Relaxed point defects in Sc4As3Sb (Pm-3m)

Each is one defect in a periodic cell, named by the atoms that it adds and removes. Nearby atoms may have rearranged, and its site needn't be the most stable one. Unless it was free, the lattice is the bulk crystal's, which may come from another functional.

One interstitial H atom (As3HSbSc4), relaxed in r2SCAN+rVV10 with the lattice free:
9
Lattice="5.5902 0.0243 0.0335 0.0244 5.583 -0.0244 0.0336 -0.0243 5.5902" pbc="T T T"
As 2.806 2.744 0.023
Sc 5.6 2.775 0.045
Sc 2.868 5.519 0.083
H 3.706 4.756 1.938
As 0.031 2.72 2.804
Sc 2.839 2.795 2.806
Sc 5.561 5.519 2.777
As 2.673 0.063 2.972
Sb 0.104 5.523 5.54
